Relaxed structures: P2/c ScNbO4(110) on R-3 BaSnF6(01-12)

1 cell of ScNbO4(110) on 1 of BaSnF6(01-12), with [001] along [01-1-1]; the film is strained by −1.5% and −4.3% in the plane and +3.3% along its normal. The learned potential PET-MAD placed the film on the substrate, for up to three pairs of terminations. DFT then relaxed up to 6 Å on each side of the interface, with the rest of the substrate held and the rest of the film rigid, and the same atoms of each slab alone.

The interface (6 Ba, 36 F, 10 Nb, 40 O, 10 Sc and 6 Sn atoms), relaxed in r2SCAN+rVV10:
108
Lattice="4.8797 0 0 0 7.32 0 0 0 51.84" pbc="T T F"
F 3.314 6.936 6.554
F 0.232 1.645 7.547
F 0.679 5.898 7.818
Sn 4.227 7.311 8.199
Ba 1.837 3.636 8.498
F 2.714 1.141 8.866
F 3.203 5.864 9.182
F 4.195 3.308 9.753
F 0.084 0.346 10.026
F 0.944 5.145 10.72
F 1.539 2.564 11.051
Ba 2.449 7.314 11.47
Sn 4.864 3.664 11.59
F 3.284 4.735 12.072
F 3.926 2.158 12.441
F 4.809 6.905 12.924
F 0.676 4.075 13.382
F 1.56 1.502 13.865
F 2.182 6.233 14.225
Sn 0.608 0 14.738
Ba 3.048 3.66 14.738
F 3.914 1.087 15.251
F 4.536 5.818 15.61
F 0.54 3.245 16.093
F 1.287 0.415 16.551
F 2.17 5.162 17.034
F 2.793 2.573 17.394
Ba 3.659 0 17.907
Sn 1.219 3.66 17.907
F 4.524 4.747 18.42
F 0.267 2.158 18.779
F 1.15 6.905 19.262
F 1.898 4.075 19.72
F 2.755 1.532 20.235
F 3.419 6.27 20.572
Sn 1.816 0.005 21.056
Ba 4.26 3.661 21.157
F 0.267 1.126 21.585
F 0.928 5.775 21.873
F 2.481 0.386 22.854
F 1.884 3.235 23.174
F 3.775 4.835 23.384
Ba 4.684 7.204 24.138
F 4.362 2.502 24.532
Sn 2.83 3.725 24.85
F 1.861 5.616 24.933
F 2.147 1.546 25.306
F 4.256 4.85 25.875
O 1.777 3.697 26.547
O 0.378 7.203 26.646
Sc 1.157 1.713 27.092
Nb 1.095 5.526 27.14
O 2.67 6.232 27.65
O 4.316 2.553 27.682
O 0.343 5.183 28.803
O 1.991 1.533 28.911
Nb 3.588 2.537 29.365
Sc 3.535 6.186 29.468
O 4.447 0.645 29.733
O 2.768 4.213 29.66
O 0.213 2.883 30.591
O 1.894 6.627 30.644
Nb 1.096 0.99 30.92
Sc 1.163 4.628 30.883
O 2.651 2.031 31.354
O 4.343 5.68 31.473
O 0.349 0.929 32.626
O 2.028 4.596 32.732
Sc 3.539 1.98 33.194
Nb 3.58 5.644 33.181
O 2.786 0.004 33.449
O 4.482 3.741 33.495
O 1.924 2.385 34.425
O 0.229 5.967 34.383
Sc 1.171 0.408 34.683
Nb 1.126 4.063 34.7
O 2.682 5.112 35.144
O 4.361 1.459 35.256
O 0.403 3.996 36.419
O 2.082 0.343 36.525
Nb 3.634 1.39 36.973
Sc 3.592 5.047 36.987
O 2.839 3.071 37.242
O 4.536 6.807 37.288
O 0.282 1.713 38.175
O 1.978 5.452 38.218
Sc 1.225 3.475 38.476
Nb 1.18 7.13 38.493
O 2.735 0.858 38.936
O 4.414 4.526 39.049
O 0.397 7.098 40.19
O 2.129 3.43 40.318
Sc 3.59 0.832 40.794
Nb 3.677 4.485 40.755
O 2.823 6.132 41.01
O 4.554 2.576 41.106
O 0.349 4.824 41.921
O 1.952 1.264 41.978
Sc 1.173 6.644 42.203
Nb 1.224 2.97 42.282
O 4.266 0.151 42.805
O 2.854 3.909 42.797
O 0.608 2.97 44.014
O 1.744 6.798 44.124
Nb 3.476 7.198 44.493
Sc 3.712 3.563 44.6
O 3.952 5.504 45.212
O 3.44 1.594 45.258

The slab of R-3 BaSnF6(01-12) alone (6 Ba, 36 F and 6 Sn atoms), relaxed in r2SCAN+rVV10:
48
Lattice="4.8797 0 0 0 7.32 0 0 0 33.6" pbc="T T F"
F 3.314 6.936 7.038
F 0.232 1.645 8.031
F 0.679 5.898 8.302
Sn 4.227 7.311 8.683
Ba 1.837 3.636 8.983
F 2.714 1.141 9.351
F 3.203 5.864 9.666
F 4.195 3.308 10.237
F 0.084 0.346 10.51
F 0.944 5.145 11.204
F 1.539 2.564 11.535
Ba 2.449 7.314 11.954
Sn 4.864 3.664 12.074
F 3.284 4.735 12.556
F 3.926 2.158 12.925
F 4.809 6.905 13.408
F 0.676 4.075 13.866
F 1.56 1.502 14.349
F 2.182 6.233 14.709
Sn 0.608 0 15.222
Ba 3.048 3.66 15.222
F 3.914 1.087 15.735
F 4.536 5.818 16.095
F 0.54 3.245 16.577
F 1.287 0.415 17.035
F 2.17 5.162 17.518
F 2.793 2.573 17.878
Ba 3.659 0 18.391
Sn 1.219 3.66 18.391
F 4.524 4.747 18.904
F 0.267 2.158 19.264
F 1.15 6.905 19.747
F 1.898 4.075 20.205
F 2.781 1.505 20.731
F 3.414 6.241 21.054
Sn 1.836 7.306 21.543
Ba 4.261 3.66 21.652
F 0.281 1.079 22.087
F 0.871 5.827 22.403
F 1.744 3.296 23.075
F 2.496 0.331 23.387
F 3.49 5.111 23.915
F 3.997 2.519 24.248
Ba 4.861 0.013 24.613
Sn 2.473 3.662 24.898
F 1.111 5.041 25.262
F 1.601 2.007 25.554
F 3.366 4.067 26.542

The strained slab of P2/c ScNbO4(110) alone (10 Nb, 40 O and 10 Sc atoms), relaxed in r2SCAN+rVV10:
60
Lattice="4.8797 0 0 0 7.32 0 0 0 32" pbc="T T F"
O 1.25 3.835 6.563
O 0.732 7.244 6.619
Sc 0.996 1.864 7.219
Nb 1.205 5.549 7.329
O 2.929 5.954 7.723
O 4.098 2.433 7.827
O 1.829 1.532 9.042
O 0.427 5.272 9.019
Nb 3.477 2.453 9.562
Sc 3.524 6.096 9.636
O 4.341 0.595 9.925
O 2.743 4.161 9.858
O 0.14 2.851 10.738
O 1.876 6.615 10.824
Sc 1.11 4.589 11.041
Nb 1.015 0.938 11.077
O 2.571 1.993 11.513
O 4.306 5.644 11.647
O 0.287 0.899 12.791
O 1.966 4.566 12.898
Nb 3.518 5.614 13.346
Sc 3.477 1.95 13.359
O 2.724 7.294 13.614
O 4.42 3.711 13.66
O 0.166 5.937 14.547
O 1.862 2.355 14.591
Sc 1.109 0.378 14.848
Nb 1.064 4.033 14.865
O 2.619 5.082 15.309
O 4.298 1.429 15.421
O 0.34 3.966 16.584
O 2.019 0.313 16.69
Nb 3.572 1.361 17.138
Sc 3.53 5.017 17.152
O 2.777 3.041 17.407
O 4.474 6.777 17.453
O 0.22 1.683 18.34
O 1.915 5.422 18.383
Sc 1.163 3.445 18.641
Nb 1.117 7.1 18.658
O 2.673 0.828 19.101
O 4.352 4.496 19.214
O 0.335 7.068 20.355
O 2.067 3.4 20.483
Nb 3.615 4.455 20.921
Sc 3.528 0.802 20.959
O 2.761 6.102 21.175
O 4.491 2.546 21.272
O 1.89 1.234 22.143
O 0.286 4.794 22.087
Nb 1.162 2.94 22.447
Sc 1.111 6.614 22.368
O 4.204 0.121 22.971
O 2.791 3.879 22.962
O 0.546 2.94 24.179
O 1.681 6.767 24.289
Nb 3.414 7.168 24.658
Sc 3.65 3.533 24.765
O 3.378 1.564 25.423
O 3.89 5.474 25.377
